Relaxed point defects in Y2P4O13 (C2/c)

Each is one defect in a periodic cell, named by the atoms that it adds and removes. Nearby atoms may have rearranged, and its site needn't be the most stable one. Unless it was free, the lattice is the bulk crystal's, which may come from another functional.

F in place of one O atom (FO77P24Y12, atomic moments summing to 0.7 μB), relaxed in HSE06:
114
Lattice="-5.875 -10.074 -0.0237 -5.875 10.074 -0.0237 3.7712 0 -12.2718" pbc="T T T"
O -2.328 -8.861 -11.692
Y -0.026 -3.358 -11.68
Y -5.884 -0.02 -11.704
Y -0.067 3.351 -11.724
O -2.363 4.54 -11.593
O -2.35 -2.181 -11.532
O -3.753 -6.772 -11.242
O -5.216 -4.599 -11.101
O -5.35 -2.201 -11.085
O 0.675 -1.216 -11.071
O -3.732 -0.079 -11.065
O 0.507 1.179 -11.073
O -5.21 2.132 -11.126
O -5.299 4.535 -11.116
O -3.75 6.637 -11.087
P -2.677 -7.682 -10.824
P -2.707 5.684 -10.668
P -2.693 -1.027 -10.619
O -1.46 -6.756 -10.534
P -5.76 3.311 -10.356
O -1.467 6.583 -10.371
P -5.762 -3.432 -10.305
O -1.445 -0.144 -10.3
P 0.137 -0.052 -10.264
O -0.662 -3.418 -9.57
O -6.543 -0.051 -9.601
O -0.738 3.307 -9.614
O -3.003 -8.273 -9.383
O -3.049 5.045 -9.252
O -3.074 -1.642 -9.204
O -5.41 -3.414 -8.861
O -5.479 3.309 -8.898
O 0.543 -0.012 -8.83
O -4.594 -6.674 -8.254
P -0.314 3.314 -8.189
P -0.285 -3.42 -8.131
P -6.215 -0.062 -8.149
O -4.58 6.606 -8.094
P -3.328 -7.561 -8.003
O -4.63 -0.088 -8.028
P -3.384 -1.005 -7.78
P -3.362 5.67 -7.825
O -2.276 -6.634 -7.542
O -6.751 -1.237 -7.36
O -2.313 -0.078 -7.375
O -6.68 1.166 -7.387
O -0.739 2.123 -7.363
O -0.735 4.517 -7.371
O -2.3 6.595 -7.396
O -0.801 -4.58 -7.312
O -0.694 -2.191 -7.349
O -3.723 -2.163 -6.869
O -3.717 4.514 -6.918
Y -6.054 -3.365 -6.757
Y -6.033 3.344 -6.768
Y -0.133 -0.037 -6.703
F -3.931 -9.183 -6.332
Y -1.91 3.363 -5.571
Y -1.934 -3.343 -5.55
Y -7.874 -0.028 -5.546
O -4.269 -4.522 -5.432
O -4.289 2.185 -5.449
O -4.249 8.719 -5.435
O -7.247 -4.537 -4.978
O -7.179 -2.147 -4.959
O -1.383 -1.166 -4.953
O -1.26 1.232 -4.967
O -7.327 2.194 -5.027
O -7.153 4.575 -5.005
O -5.668 -6.607 -4.934
O -5.7 0.11 -4.934
O -5.708 6.723 -4.843
P -4.62 -5.665 -4.509
P -4.626 1.032 -4.531
P -4.614 7.636 -4.473
O -3.389 0.112 -4.28
O -3.394 -6.576 -4.213
P -7.681 -3.334 -4.165
P -1.808 0.063 -4.177
P -7.693 3.411 -4.205
O -3.39 6.708 -4.18
O -2.546 3.414 -3.47
O -2.55 -3.296 -3.439
O -8.458 0.03 -3.445
O -4.948 -5.025 -3.092
O -4.918 1.669 -3.104
O -4.909 8.336 -3.073
O -7.299 3.367 -2.771
O -7.295 -3.345 -2.729
O -1.457 0.038 -2.733
P -2.196 -3.28 -1.997
P -8.07 0.066 -2.014
O -6.491 0.145 -1.959
P -2.211 3.438 -2.023
O -6.505 -6.562 -1.935
O -6.493 6.846 -1.91
P -5.263 -5.657 -1.668
P -5.254 1.049 -1.681
P -5.251 7.75 -1.64
O -4.203 -6.595 -1.257
O -2.618 2.2 -1.251
O -2.6 -4.515 -1.22
O -2.751 -2.118 -1.199
O -8.444 -1.165 -1.213
O -4.207 0.109 -1.244
O -8.619 1.231 -1.22
O -2.782 4.598 -1.235
O -4.202 6.818 -1.192
O -5.597 2.205 -0.769
O -5.594 -4.508 -0.744
Y -7.926 3.381 -0.659
O -5.589 8.918 -0.747
Y -7.922 -3.351 -0.618
Y -2.062 0.025 -0.626

F in place of one O atom (FO77P24Y12, charge -1), loosely relaxed in HSE06:
114
Lattice="-5.875 -10.074 -0.0237 -5.875 10.074 -0.0237 3.7712 0 -12.2718" pbc="T T T"
Y -0.014 -3.364 -11.684
Y -5.902 -0.015 -11.688
Y -0.038 3.349 -11.711
O -2.379 -8.944 -11.597
O -2.357 -2.192 -11.563
O -2.341 4.522 -11.584
O -3.737 -6.797 -11.393
O -5.189 -4.586 -11.114
O -5.358 -2.195 -11.073
O 0.676 -1.22 -11.083
O -3.749 -0.106 -11.06
O 0.499 1.172 -11.093
O -5.165 2.132 -11.109
O -5.256 4.537 -11.126
O -3.731 6.625 -11.079
P -2.702 -7.684 -10.813
O -1.437 -6.745 -10.766
P -2.692 5.667 -10.661
P -2.696 -1.047 -10.637
O -1.457 -0.143 -10.353
P -5.789 3.316 -10.399
O -1.453 6.563 -10.363
P -5.748 -3.438 -10.301
P 0.127 -0.056 -10.283
O -0.67 -3.395 -9.583
O -6.533 -0.03 -9.592
O -0.52 3.356 -9.571
O -2.985 -7.978 -9.324
O -3.03 5.015 -9.25
O -3.035 -1.682 -9.222
O -5.402 -3.431 -8.856
O 0.503 -0.023 -8.85
O -5.626 3.335 -8.925
P -3.214 -6.502 -8.41
P -0.299 -3.42 -8.14
O -4.603 -0.158 -8.061
P -6.189 -0.074 -8.144
P -0.279 3.288 -8.097
O -4.598 6.55 -8.126
O -4.65 -6.987 -7.807
P -3.354 -1.054 -7.792
P -3.369 5.645 -7.829
O -6.752 -1.251 -7.378
O -2.291 -0.129 -7.378
O -0.972 2.138 -7.379
O -2.327 6.594 -7.4
O -0.861 -4.573 -7.339
O -0.652 -2.189 -7.339
O -6.579 1.146 -7.349
O -0.751 4.523 -7.334
O -2.336 -6.793 -7.218
O -3.693 -2.215 -6.884
O -3.722 4.493 -6.922
Y -6.079 -3.377 -6.753
Y -6.109 3.318 -6.764
Y -0.084 0.022 -6.721
F -3.878 -9.277 -6.468
Y -1.923 -3.346 -5.554
Y -7.9 0.024 -5.592
Y -1.944 3.355 -5.585
O -4.273 -4.543 -5.442
O -4.28 2.158 -5.446
O -4.262 8.717 -5.416
O -7.253 -4.523 -4.973
O -7.21 -2.132 -4.978
O -1.369 -1.174 -4.954
O -1.25 1.228 -4.951
O -7.147 4.58 -4.977
O -5.69 -6.621 -4.916
O -5.687 0.07 -4.928
O -7.266 2.176 -4.93
O -5.708 6.709 -4.826
P -4.62 -5.693 -4.522
P -4.624 1.006 -4.532
P -4.622 7.633 -4.461
O -3.378 0.096 -4.264
O -3.391 -6.603 -4.226
P -7.687 -3.316 -4.169
P -1.795 0.051 -4.174
P -7.686 3.416 -4.179
O -3.398 6.708 -4.157
O -8.467 0.028 -3.452
O -2.562 3.433 -3.483
O -2.549 -3.293 -3.437
O -4.934 -5.038 -3.102
O -4.924 1.647 -3.102
O -4.919 8.331 -3.059
O -7.286 -3.316 -2.734
O -1.443 0.018 -2.728
O -7.318 3.417 -2.736
O -6.511 -6.56 -1.954
P -2.198 -3.28 -1.994
P -8.085 0.061 -2.021
O -6.504 0.134 -1.952
P -2.22 3.439 -2.038
O -6.495 6.838 -1.898
P -5.262 -5.665 -1.68
P -5.261 1.035 -1.679
P -5.256 7.746 -1.629
O -4.202 -6.604 -1.267
O -2.634 2.188 -1.294
O -2.607 -4.509 -1.212
O -2.749 -2.118 -1.196
O -8.465 -1.168 -1.217
O -4.217 0.092 -1.238
O -8.63 1.226 -1.22
O -2.788 4.599 -1.248
O -4.208 6.813 -1.178
O -5.587 -4.51 -0.761
O -5.603 2.191 -0.767
O -5.594 8.913 -0.734
Y -7.92 -3.353 -0.626
Y -2.059 0.036 -0.62
Y -7.921 3.372 -0.647
